Relaxed structures from a DFT study of a C dangling bond (backed by three Si, a C adatom over a second-layer C) near the interface of nitrided SiO2 on the polar faces of 4H-SiC

They can include metastable forms and reference structures, such as a clean host or a free molecule. Learned potentials proposed many of the starting structures, and made any amorphous part.

A reaction's end (C83H4N13O62Si122, charge +1), relaxed in r2SCAN:
284
Lattice="11.0972 0 0 -0.4268 11.089 0 -0.4669 -0.38 26.8402" pbc="T T T"
C 7.99 0.703 0.547
C 2.03 2.059 0.716
C 3.289 7.288 0.695
C 0.211 7.947 0.689
C 10.133 2.94 0.8
C 6.345 6.513 0.756
N 5.009 1.376 0.928
C 1.22 5.056 0.868
N 8.379 8.784 0.891
N 5.41 9.564 0.87
N 2.454 10.248 0.945
N 10.547 10.969 0.902
N 7.099 3.606 0.978
N 4.198 4.283 0.977
N 9.254 5.822 1.012
Si 9.733 1.135 1.307
Si 5.032 7.85 1.277
Si 1.997 8.549 1.332
Si 10.05 9.287 1.296
Si 7.108 10.007 1.251
Si 1.581 0.324 1.358
Si 6.685 1.901 1.352
Si 3.761 2.587 1.361
Si 0.768 3.33 1.426
Si 8.781 4.133 1.432
Si 5.846 4.775 1.437
Si 2.949 5.513 1.426
Si 8.053 7.074 1.403
Si 4.143 10.756 1.36
Si -0.154 6.247 1.466
C 9.689 1.132 3.217
C 6.715 1.854 3.247
C 4.999 7.769 3.2
C 1.997 8.494 3.233
C 10.131 9.236 3.215
C 7.134 10.026 3.187
C 1.583 0.376 3.253
C 3.717 2.589 3.263
C 0.75 3.331 3.297
C 8.837 4.085 3.304
C 5.861 4.825 3.308
C 2.887 5.56 3.298
C -0.114 6.283 3.321
C 7.986 7.053 3.282
C 4.147 10.731 3.251
Si 8.843 10.485 3.843
Si 6.282 0.137 3.874
Si 3.292 0.867 3.888
Si 0.305 1.602 3.884
Si 8.412 2.35 3.888
Si 5.43 3.086 3.898
Si 2.458 3.826 3.913
Si 10.553 4.557 3.923
Si 7.562 5.324 3.922
Si 4.587 6.059 3.905
Si 1.596 6.782 3.907
Si 9.696 7.533 3.904
Si 6.705 8.293 3.855
Si 3.716 9.002 3.859
Si 0.728 9.737 3.871
C 6.283 0.134 5.78
C 3.297 0.87 5.788
C 0.306 1.604 5.783
C 8.418 2.348 5.788
C 5.435 3.089 5.793
C 2.452 3.829 5.804
C 10.555 4.563 5.809
C 7.564 5.318 5.809
C 4.584 6.056 5.8
C 1.594 6.784 5.803
C 9.697 7.529 5.798
C 6.702 8.276 5.769
C 3.719 8.999 5.771
C 0.734 9.734 5.775
C 8.843 10.477 5.757
Si 1.59 0.369 6.393
Si 9.695 1.109 6.39
Si 6.711 1.857 6.409
Si 3.731 2.595 6.41
Si 0.741 3.331 6.409
Si 8.841 4.078 6.408
Si 5.859 4.818 6.419
Si 2.878 5.556 6.419
Si -0.118 6.295 6.414
Si 7.986 7.044 6.413
Si 5.002 7.779 6.409
Si 2.015 8.508 6.41
Si 10.124 9.252 6.4
Si 7.135 9.992 6.394
Si 4.15 10.725 6.401
C 1.595 0.367 8.286
C 9.695 1.106 8.283
C 6.711 1.862 8.307
C 3.735 2.599 8.301
C 0.742 3.331 8.302
C 8.84 4.082 8.293
C 5.858 4.815 8.316
C 2.878 5.553 8.312
C -0.12 6.296 8.305
C 7.99 7.038 8.313
C 5.001 7.771 8.306
C 2.014 8.506 8.312
C 10.127 9.251 8.299
C 7.133 9.987 8.294
C 4.151 10.725 8.305
Si -0.11 -0.116 8.909
Si 7.984 0.621 8.912
Si 5.004 1.364 8.934
Si 2.036 2.087 8.897
Si 10.109 2.84 8.882
Si 7.143 3.59 8.939
Si 4.155 4.323 8.948
Si 1.167 5.073 8.918
Si 9.275 5.801 8.936
Si 6.28 6.542 8.94
Si 3.297 7.275 8.945
Si 0.303 8.016 8.94
Si 8.418 8.765 8.928
Si 5.427 9.488 8.934
Si 2.445 10.227 8.929
C -0.104 -0.109 10.82
C 7.973 0.62 10.814
C 5 1.367 10.838
C 2.044 2.077 10.785
C 10.105 2.833 10.757
C 7.158 3.597 10.848
C 1.166 5.071 10.815
C 9.282 5.799 10.846
C 6.283 6.543 10.841
C 8.421 8.774 10.828
C 5.418 9.478 10.84
C 2.448 10.213 10.847
C 4.161 4.326 10.861
C 3.288 7.268 10.851
C 0.294 8.013 10.852
Si 0.732 3.314 11.268
Si 1.617 0.362 11.42
Si 9.681 1.116 11.365
Si 6.707 1.875 11.444
Si 7.996 7.045 11.44
Si 7.119 9.984 11.446
Si 3.724 2.605 11.471
Si 8.882 4.073 11.469
Si 5.88 4.823 11.485
Si 2.867 5.548 11.487
Si -0.115 6.284 11.495
Si 4.992 7.748 11.489
Si 1.998 8.485 11.478
Si 10.124 9.265 11.461
Si 4.157 10.725 11.457
C 0.732 3.252 13.079
C 9.678 1.111 13.287
C 6.708 1.886 13.316
C 8.006 7.059 13.305
C 7.1 9.993 13.335
C 4.146 10.719 13.349
C 3.714 2.622 13.387
C 8.942 4.066 13.422
C 5.921 4.835 13.401
C 2.849 5.529 13.4
C -0.108 6.281 13.438
C 4.973 7.725 13.416
C 1.986 8.483 13.362
C 10.119 9.304 13.37
C 1.624 0.353 13.462
Si 0.304 1.582 13.543
Si 8.419 2.367 13.939
Si 2.309 3.802 13.933
Si 3.695 8.989 13.935
Si 8.782 10.498 13.939
Si 6.265 0.161 13.953
Si 3.361 0.897 14.008
Si 5.453 3.133 14.008
Si -0.33 4.482 14.001
Si 7.668 5.344 13.953
Si 9.678 7.59 13.965
Si 6.697 8.255 13.977
Si 4.568 5.971 14.055
Si 1.59 6.753 14.091
Si 0.725 9.699 14.062
C 1.065 3.928 15.4
H 6.707 8.261 15.457
O 3.641 0.977 15.632
O 8.441 2.164 15.568
O 7.924 5.506 15.566
O 3.489 8.967 15.555
O 8.556 10.726 15.565
N 6.308 0.415 15.693
H 0.746 2.907 15.675
O 4.538 5.673 15.691
N 9.494 7.831 15.668
N 5.398 3.108 15.765
N 0.742 9.469 15.807
N 1.618 6.847 15.864
Si 7.932 0.739 16.206
Si 5.064 1.47 16.309
H 1.344 4.383 16.349
Si 2.137 8.475 16.311
Si 8.936 6.404 16.462
Si 5.018 4.507 16.746
Si -0.625 8.837 16.698
O 10.294 5.526 16.751
Si 0.582 6.311 17.19
O 6.12 5.203 17.715
O 0.031 7.753 17.723
O 7.918 0.858 17.779
O 3.919 3.936 17.831
O 8.151 6.894 17.753
O 2.602 8.453 17.833
O 9.77 9.766 17.815
O 4.897 1.52 17.918
Si 6.835 6.395 18.545
O 1.145 5.702 18.603
O 5.874 7.685 18.725
Si 3.99 2.598 18.765
O 0.24 0.72 18.863
O 2.499 2.018 18.959
Si 9.997 10.511 19.234
Si 7.604 0.388 19.291
O 5.997 10.359 19.329
O 2.027 10.455 19.334
Si 2.441 8.893 19.37
Si 1.698 0.78 19.58
O 8.974 -0.263 19.799
Si 5.493 8.866 19.773
O 7.432 5.838 19.928
Si 0.67 6.403 20.036
O 3.905 8.838 20.037
O 7.409 1.749 20.132
O 10.13 6.239 20.109
O 1.406 7.869 20.093
O 4.621 2.807 20.224
O -0.38 9.841 20.56
Si 8.797 5.537 20.751
O 8.917 3.909 20.851
O 1.428 0.884 21.186
O 6.204 8.47 21.159
Si 7.914 2.725 21.339
O 1.187 5.673 21.389
Si 5.126 2.622 21.749
Si 0.209 10.694 21.838
O 6.542 3.399 21.899
O 5.442 1.08 22.16
O 8.567 6.147 22.218
O 7.588 10.438 22.165
O 8.646 1.85 22.493
Si 6.601 9.219 22.52
O 10.521 0.064 22.776
O 3.98 3.125 22.754
O 1.259 9.914 22.797
Si 8.964 0.343 23.002
Si 1.293 5.791 22.996
O 5.31 9.82 23.277
O 2.352 6.925 23.444
Si 5.276 0.25 23.543
O 1.827 4.377 23.539
Si 7.726 6.616 23.495
O 7.339 8.17 23.457
O 6.393 5.712 23.665
O -0.099 6.136 23.73
O 3.713 0.238 23.868
Si 3.179 3.669 24.038
Si 2.035 10.363 24.157
O 8.616 0.024 24.569
O 4.592 7.323 24.708
O 6.132 0.887 24.786
O 4.193 4.687 24.781
Si 5.295 5.864 24.831
O 8.634 6.533 24.811
Si 2.993 7.529 24.791
O 2.574 9.064 24.929
O 1.504 0.132 25.128
O 2.644 2.542 25.07
Si 10.126 6.055 25.092
O -0.056 2.159 25.209
O 8.267 2.378 25.353
Si 7.597 0.877 25.513
O 9.989 4.473 25.464
Si 1.422 1.655 25.677
Si 9.735 2.916 25.82
O 2.522 6.707 26.12
O -0.288 7.146 26.12
O 6.134 5.854 26.209
H 0.796 4.683 26.617

A reaction's end (C83H4N13O62Si122, charge +1), relaxed in r2SCAN:
284
Lattice="11.0972 0 0 -0.4268 11.089 0 -0.4669 -0.38 26.8402" pbc="T T T"
C 7.983 0.705 0.544
C 2.025 2.063 0.714
C 3.285 7.289 0.691
C 0.207 7.951 0.682
C 10.128 2.942 0.795
C 6.341 6.516 0.752
N 5.003 1.381 0.923
C 1.214 5.061 0.864
N 8.373 8.789 0.886
N 5.404 9.569 0.865
N 2.448 10.254 0.942
N 10.541 10.974 0.897
N 7.093 3.611 0.972
N 4.192 4.287 0.973
N 9.249 5.827 1.005
Si 7.102 10.011 1.248
Si 9.727 1.139 1.304
Si 6.679 1.906 1.347
Si 5.026 7.855 1.272
Si 1.992 8.553 1.324
Si 10.045 9.292 1.289
Si 1.575 0.328 1.356
Si 3.755 2.592 1.357
Si 0.762 3.335 1.422
Si 8.776 4.138 1.426
Si 5.841 4.78 1.432
Si 2.943 5.517 1.423
Si 8.048 7.079 1.398
Si 4.137 10.761 1.355
Si -0.159 6.252 1.461
C 1.576 0.382 3.249
C 9.682 1.138 3.213
C 6.708 1.86 3.242
C 4.992 7.775 3.194
C 1.991 8.5 3.226
C 10.124 9.242 3.209
C 7.128 10.032 3.183
C 4.14 10.737 3.247
C 3.71 2.595 3.258
C 0.744 3.337 3.293
C 8.83 4.091 3.297
C 5.854 4.831 3.302
C 2.88 5.566 3.294
C -0.121 6.29 3.316
C 7.979 7.06 3.277
Si 8.836 10.491 3.839
Si 6.275 0.143 3.87
Si 3.285 0.873 3.885
Si 0.298 1.608 3.88
Si 8.406 2.357 3.883
Si 5.423 3.092 3.893
Si 2.451 3.832 3.908
Si 10.546 4.564 3.917
Si 7.556 5.331 3.915
Si 4.581 6.066 3.898
Si 1.589 6.79 3.901
Si 9.689 7.542 3.899
Si 6.698 8.301 3.85
Si 3.709 9.009 3.853
Si 0.721 9.743 3.866
C 6.274 0.141 5.776
C 3.288 0.877 5.785
C 0.298 1.613 5.779
C 8.411 2.355 5.783
C 5.428 3.097 5.788
C 2.445 3.838 5.798
C 10.548 4.573 5.803
C 7.558 5.327 5.802
C 4.577 6.067 5.791
C 1.586 6.795 5.796
C 9.689 7.54 5.791
C 6.694 8.286 5.764
C 3.71 9.008 5.766
C 0.726 9.743 5.771
C 8.835 10.487 5.753
Si 1.581 0.378 6.392
Si 9.688 1.117 6.388
Si 6.704 1.863 6.403
Si 3.723 2.603 6.405
Si 0.734 3.34 6.403
Si 8.834 4.086 6.402
Si 5.85 4.828 6.409
Si 2.872 5.567 6.408
Si -0.127 6.307 6.404
Si 7.978 7.054 6.405
Si 4.994 7.789 6.403
Si 2.007 8.519 6.407
Si 10.116 9.264 6.398
Si 7.127 10.003 6.392
Si 4.14 10.733 6.398
C 1.584 0.377 8.286
C 9.69 1.116 8.28
C 6.704 1.867 8.299
C 3.726 2.607 8.296
C 0.734 3.343 8.296
C 8.83 4.091 8.286
C 5.846 4.827 8.303
C 2.871 5.567 8.298
C -0.131 6.312 8.292
C 7.98 7.052 8.305
C 4.992 7.784 8.301
C 2.005 8.52 8.311
C 10.118 9.267 8.299
C 7.126 10.001 8.294
C 4.139 10.732 8.302
Si -0.118 -0.1 8.923
Si 7.983 0.635 8.919
Si 4.997 1.37 8.924
Si 2.025 2.094 8.897
Si 10.102 2.848 8.877
Si 7.127 3.597 8.92
Si 4.144 4.334 8.934
Si 1.159 5.092 8.897
Si 9.264 5.814 8.92
Si 6.271 6.553 8.93
Si 3.288 7.289 8.937
Si 0.292 8.032 8.934
Si 8.411 8.779 8.926
Si 5.419 9.501 8.931
Si 2.431 10.242 8.938
C -0.111 -0.09 10.836
C 7.983 0.64 10.823
C 4.994 1.369 10.825
C 2.029 2.09 10.785
C 10.101 2.849 10.753
C 7.131 3.602 10.821
C 4.147 4.336 10.849
C 1.159 5.099 10.784
C 9.267 5.812 10.83
C 6.273 6.553 10.832
C 3.28 7.285 10.848
C 0.28 8.032 10.848
C 8.412 8.788 10.827
C 5.412 9.492 10.839
C 2.426 10.236 10.857
Si 0.73 3.345 11.238
Si 9.698 1.141 11.418
Si 6.699 1.879 11.433
Si 3.718 2.604 11.439
Si 8.848 4.077 11.416
Si 7.984 7.06 11.428
Si 7.115 10.005 11.445
Si 1.592 0.39 11.482
Si 5.864 4.832 11.467
Si 2.855 5.562 11.461
Si -0.127 6.302 11.462
Si 4.987 7.761 11.481
Si 1.986 8.504 11.474
Si 10.114 9.287 11.466
Si 4.141 10.731 11.454
C 0.737 3.34 13.018
C 9.703 1.164 13.324
C 6.689 1.89 13.307
C 8.867 4.061 13.341
C 7.991 7.072 13.298
C 7.101 10.016 13.335
C 3.717 2.605 13.354
C 5.899 4.842 13.388
C 2.842 5.541 13.4
C -0.133 6.298 13.42
C 4.969 7.735 13.409
C 1.97 8.486 13.363
C 10.108 9.324 13.383
C 4.134 10.72 13.35
C 1.602 0.399 13.485
Si 2.367 3.796 13.824
Si 10.602 4.517 13.844
Si 0.315 1.7 13.855
Si 8.397 2.362 13.935
Si 7.638 5.355 13.925
Si 3.685 8.99 13.929
Si 6.253 0.167 13.951
Si 3.34 0.887 14.011
Si 5.446 3.136 13.998
Si 9.656 7.611 13.963
Si 6.692 8.276 13.972
Si 8.785 10.542 13.95
Si 4.567 5.986 14.058
Si 1.569 6.746 14.084
Si 0.72 9.721 14.073
C 0.722 3.347 14.7
O 7.951 5.46 15.533
H 6.704 8.268 15.453
O 3.632 0.983 15.631
O 8.398 2.187 15.569
O 3.492 8.94 15.552
O 8.537 10.731 15.58
N 6.296 0.419 15.692
O 4.539 5.679 15.691
N 9.498 7.786 15.673
N 5.375 3.112 15.752
N 0.747 9.407 15.814
N 1.64 6.781 15.853
Si 7.918 0.752 16.208
H 0.516 0.662 16.329
Si 5.053 1.473 16.304
Si 2.147 8.421 16.299
H 0.139 1.298 16.42
Si 8.989 6.321 16.435
O 10.368 5.43 16.645
Si 5.005 4.502 16.744
Si -0.613 8.772 16.711
Si 0.615 6.232 17.174
O 6.121 5.184 17.706
O 0.023 7.657 17.713
O 7.92 0.861 17.783
O 3.908 3.927 17.831
O 8.233 6.761 17.76
O 2.598 8.391 17.822
O 9.823 9.717 17.836
O 4.899 1.521 17.914
Si 6.875 6.352 18.535
O 1.154 5.635 18.599
O 5.958 7.679 18.69
Si 3.987 2.589 18.768
O 0.239 0.687 18.939
O 2.511 1.976 18.985
Si 7.611 0.363 19.287
O 5.991 10.347 19.31
O 2.033 10.404 19.327
Si 10.008 10.461 19.264
Si 2.455 8.843 19.357
Si 1.718 0.733 19.609
Si 5.523 8.839 19.744
O 8.538 10.759 19.784
O 7.433 5.802 19.937
Si 0.678 6.356 20.025
O 3.932 8.775 19.995
O 7.429 1.713 20.147
O 10.138 6.197 20.104
O 1.417 7.822 20.078
O 4.632 2.811 20.219
O -0.381 9.79 20.595
Si 8.804 5.506 20.755
O 8.926 3.88 20.861
O 6.226 8.457 21.138
O 1.476 0.816 21.219
Si 7.924 2.697 21.351
O 1.194 5.643 21.388
Si 5.127 2.611 21.746
O 6.551 3.373 21.905
Si 0.22 10.646 21.865
O 5.429 1.064 22.149
O 8.576 6.129 22.217
O 7.599 10.423 22.17
O 8.658 1.831 22.509
Si 6.605 9.203 22.506
O 3.982 3.117 22.749
O 10.532 0.046 22.787
O 1.252 9.859 22.834
Si 8.975 0.323 23.015
Si 1.296 5.779 22.995
O 5.307 9.802 23.251
O 2.35 6.922 23.439
O 7.333 8.152 23.446
Si 5.273 0.231 23.531
O 1.833 4.371 23.549
Si 7.73 6.6 23.49
O 6.4 5.691 23.663
O -0.097 6.127 23.726
O 3.712 0.213 23.866
Si 3.185 3.656 24.038
Si 2.038 10.34 24.177
O 8.622 0.007 24.581
O 4.594 7.306 24.694
O 6.135 0.866 24.771
O 4.204 4.668 24.782
Si 5.301 5.85 24.826
O 8.636 6.53 24.806
Si 2.997 7.513 24.789
O 2.588 9.049 24.955
O 1.506 0.121 25.137
O 2.647 2.526 25.064
Si 10.128 6.049 25.088
O -0.057 2.151 25.204
O 8.265 2.368 25.346
Si 7.595 0.867 25.509
O 9.986 4.467 25.457
Si 1.421 1.648 25.676
Si 9.732 2.909 25.813
O 2.529 6.686 26.116
O -0.287 7.145 26.114
O 6.136 5.855 26.205
H 0.792 4.686 26.614

A reaction's end (C83H4N13O62Si122, charge +1), relaxed in r2SCAN:
284
Lattice="11.0972 0 0 -0.4268 11.089 0 -0.4669 -0.38 26.8402" pbc="T T T"
C 7.989 0.703 0.547
C 2.029 2.06 0.717
C 3.289 7.29 0.696
C 0.211 7.95 0.689
C 10.132 2.941 0.8
C 6.344 6.516 0.757
N 5.008 1.379 0.928
C 1.218 5.059 0.868
N 8.377 8.788 0.891
N 5.408 9.568 0.87
N 2.452 10.252 0.946
N 10.546 10.972 0.902
N 7.098 3.609 0.976
N 4.196 4.286 0.977
N 9.253 5.825 1.011
Si 9.731 1.137 1.308
Si 5.03 7.854 1.279
Si 1.996 8.552 1.332
Si 10.049 9.29 1.295
Si 7.107 10.009 1.253
Si 1.579 0.326 1.36
Si 6.684 1.904 1.351
Si 3.76 2.59 1.362
Si 0.766 3.333 1.426
Si 8.78 4.137 1.431
Si 5.845 4.778 1.436
Si 2.947 5.516 1.426
Si 8.052 7.077 1.404
Si 4.142 10.76 1.361
Si -0.155 6.251 1.467
C 9.686 1.135 3.217
C 6.713 1.858 3.247
C 4.997 7.774 3.2
C 1.995 8.499 3.233
C 10.128 9.24 3.214
C 7.132 10.03 3.189
C 1.58 0.38 3.254
C 3.715 2.593 3.263
C 0.748 3.335 3.297
C 8.834 4.089 3.303
C 5.859 4.829 3.306
C 2.885 5.565 3.298
C -0.117 6.288 3.321
C 7.983 7.058 3.283
C 4.145 10.735 3.252
Si 8.84 10.488 3.844
Si 6.279 0.141 3.876
Si 3.289 0.871 3.889
Si 0.302 1.606 3.884
Si 8.41 2.354 3.889
Si 5.429 3.091 3.897
Si 2.456 3.83 3.912
Si 10.55 4.562 3.922
Si 7.56 5.329 3.921
Si 4.586 6.064 3.903
Si 1.594 6.788 3.906
Si 9.693 7.54 3.904
Si 6.702 8.299 3.857
Si 3.713 9.007 3.86
Si 0.724 9.74 3.872
C 6.278 0.139 5.784
C 3.292 0.875 5.789
C 0.302 1.609 5.783
C 8.415 2.352 5.788
C 5.435 3.094 5.792
C 2.45 3.836 5.801
C 10.552 4.57 5.807
C 7.561 5.325 5.807
C 4.583 6.064 5.796
C 1.59 6.792 5.802
C 9.692 7.538 5.797
C 6.698 8.283 5.772
C 3.714 9.005 5.774
C 0.729 9.739 5.776
C 8.839 10.482 5.758
Si 1.584 0.373 6.393
Si 9.692 1.112 6.392
Si 6.709 1.861 6.411
Si 3.729 2.602 6.407
Si 0.738 3.337 6.406
Si 8.837 4.084 6.405
Si 5.856 4.825 6.417
Si 2.878 5.565 6.411
Si -0.125 6.305 6.408
Si 7.982 7.051 6.414
Si 4.997 7.785 6.41
Si 2.01 8.516 6.415
Si 10.12 9.26 6.406
Si 7.131 9.999 6.4
Si 4.143 10.73 6.405
C 1.587 0.37 8.284
C 9.692 1.107 8.284
C 6.709 1.865 8.31
C 3.734 2.607 8.294
C 0.739 3.339 8.297
C 8.833 4.089 8.288
C 5.853 4.823 8.313
C 2.879 5.566 8.299
C -0.13 6.31 8.293
C 7.985 7.046 8.315
C 4.995 7.779 8.308
C 2.007 8.516 8.322
C 10.121 9.262 8.31
C 7.129 9.995 8.303
C 4.141 10.73 8.31
Si -0.112 -0.105 8.927
Si 7.985 0.629 8.928
Si 4.999 1.369 8.931
Si 2.037 2.084 8.886
Si 10.1 2.841 8.871
Si 7.135 3.595 8.935
Si 4.149 4.332 8.941
Si 1.166 5.097 8.891
Si 9.271 5.806 8.932
Si 6.275 6.55 8.94
Si 3.29 7.286 8.947
Si 0.294 8.024 8.947
Si 8.414 8.773 8.936
Si 5.42 9.496 8.936
Si 2.432 10.239 8.947
C 10.098 2.837 10.737
C -0.102 -0.098 10.848
C 7.984 0.631 10.839
C 4.993 1.369 10.833
C 2.049 2.076 10.761
C 7.145 3.599 10.841
C 1.168 5.106 10.764
C 9.275 5.8 10.845
C 6.277 6.55 10.843
C 8.415 8.78 10.838
C 5.409 9.486 10.841
C 4.153 4.337 10.858
C 3.279 7.284 10.859
C 0.28 8.02 10.866
C 2.423 10.236 10.872
Si 0.742 3.336 11.168
Si 9.712 1.135 11.403
Si 6.695 1.877 11.44
Si 8.871 4.065 11.448
Si 7.991 7.047 11.441
Si 7.11 9.99 11.448
Si 1.595 0.403 11.489
Si 3.716 2.61 11.455
Si 5.872 4.829 11.481
Si 2.854 5.559 11.472
Si -0.118 6.279 11.491
Si 4.985 7.755 11.489
Si 1.983 8.503 11.488
Si 10.117 9.277 11.478
Si 4.142 10.73 11.456
C 0.768 3.357 12.909
C 9.522 1.087 13.289
C 6.649 1.887 13.315
C 8.001 7.055 13.31
C 7.059 9.97 13.341
C 3.7 2.632 13.375
C 8.919 4.038 13.386
C 5.914 4.839 13.401
C 2.846 5.556 13.415
C 4.957 7.725 13.417
C 1.96 8.504 13.379
C 10.106 9.313 13.395
C 4.141 10.712 13.351
C 1.625 0.42 13.522
C -0.121 6.255 13.458
Si 8.329 2.372 13.941
Si 2.301 3.833 13.88
Si -0.355 4.402 13.934
Si 7.671 5.334 13.942
Si 3.678 8.988 13.94
Si 8.721 10.454 13.95
Si 6.246 0.155 13.96
Si 3.386 0.893 14.018
Si 0.74 1.972 14.04
Si 5.423 3.144 14.005
Si 9.677 7.579 13.974
Si 6.677 8.236 13.982
H 10.297 1.2 14.109
Si 4.569 5.98 14.065
Si 1.569 6.76 14.099
Si 0.71 9.742 14.102
C 0.895 3.406 15.269
H 6.697 8.237 15.463
O 3.657 0.984 15.641
O 8.412 2.169 15.57
O 7.959 5.456 15.555
O 3.485 8.963 15.562
O 8.549 10.717 15.578
N 6.306 0.41 15.7
O 4.546 5.68 15.7
N 9.502 7.785 15.681
N 5.391 3.115 15.762
N 0.734 9.44 15.839
N 1.641 6.812 15.872
Si 7.926 0.737 16.213
Si 5.076 1.479 16.317
Si 2.14 8.452 16.319
H 0.942 3.376 16.356
Si 8.993 6.326 16.45
O 10.374 5.452 16.688
Si -0.628 8.785 16.721
Si 5.019 4.508 16.751
Si 0.62 6.267 17.194
O 6.133 5.189 17.717
O 0.03 7.691 17.734
O 7.927 0.859 17.785
O 3.92 3.936 17.837
O 8.239 6.774 17.773
O 2.6 8.431 17.839
O 9.75 9.7 17.84
O 4.922 1.53 17.927
Si 6.884 6.358 18.545
O 1.166 5.661 18.613
O 5.969 7.686 18.696
O 0.297 0.648 18.82
Si 4.004 2.599 18.773
O 2.523 1.991 18.965
Si 10.018 10.479 19.233
Si 7.628 0.391 19.302
O 6.036 10.346 19.338
Si 2.478 8.859 19.383
O 2.091 10.428 19.387
Si 1.731 0.743 19.58
O 9.015 -0.226 19.809
Si 5.547 8.84 19.759
O 7.441 5.809 19.947
Si 0.689 6.375 20.042
O 3.958 8.773 20.01
O 7.415 1.749 20.141
O 10.148 6.217 20.119
O 1.437 7.837 20.1
O 4.631 2.822 20.231
O -0.365 9.811 20.562
Si 8.813 5.525 20.767
O 8.935 3.898 20.877
O 1.416 0.872 21.175
O 6.243 8.443 21.153
Si 7.924 2.716 21.355
O 1.2 5.648 21.398
Si 5.133 2.624 21.756
Si 0.214 10.676 21.837
O 6.553 3.392 21.915
O 5.442 1.078 22.154
O 8.579 6.153 22.226
O 7.594 10.43 22.163
O 8.656 1.837 22.504
Si 6.609 9.207 22.516
O 10.527 0.041 22.777
O 3.986 3.124 22.76
O 1.271 9.907 22.796
Si 8.972 0.327 23.007
Si 1.299 5.782 23.004
O 5.305 9.81 23.248
O 2.354 6.923 23.444
Si 5.28 0.24 23.533
Si 7.732 6.616 23.502
O 7.34 8.17 23.47
O 1.833 4.373 23.559
O 6.4 5.709 23.666
O -0.095 6.131 23.733
O 3.719 0.232 23.867
Si 3.188 3.664 24.048
Si 2.041 10.359 24.159
O 8.624 0.01 24.574
O 4.595 7.32 24.703
O 6.141 0.868 24.776
O 4.204 4.682 24.788
Si 5.302 5.863 24.832
O 8.638 6.533 24.817
Si 2.997 7.526 24.791
O 2.579 9.061 24.932
O 1.507 0.13 25.125
O 2.653 2.534 25.076
Si 10.13 6.052 25.095
O -0.052 2.158 25.208
O 8.271 2.368 25.349
Si 7.602 0.867 25.512
O 9.988 4.469 25.463
Si 1.425 1.652 25.679
Si 9.736 2.912 25.819
O 2.527 6.704 26.12
O -0.283 7.145 26.121
O 6.139 5.862 26.21
H 0.795 4.685 26.618
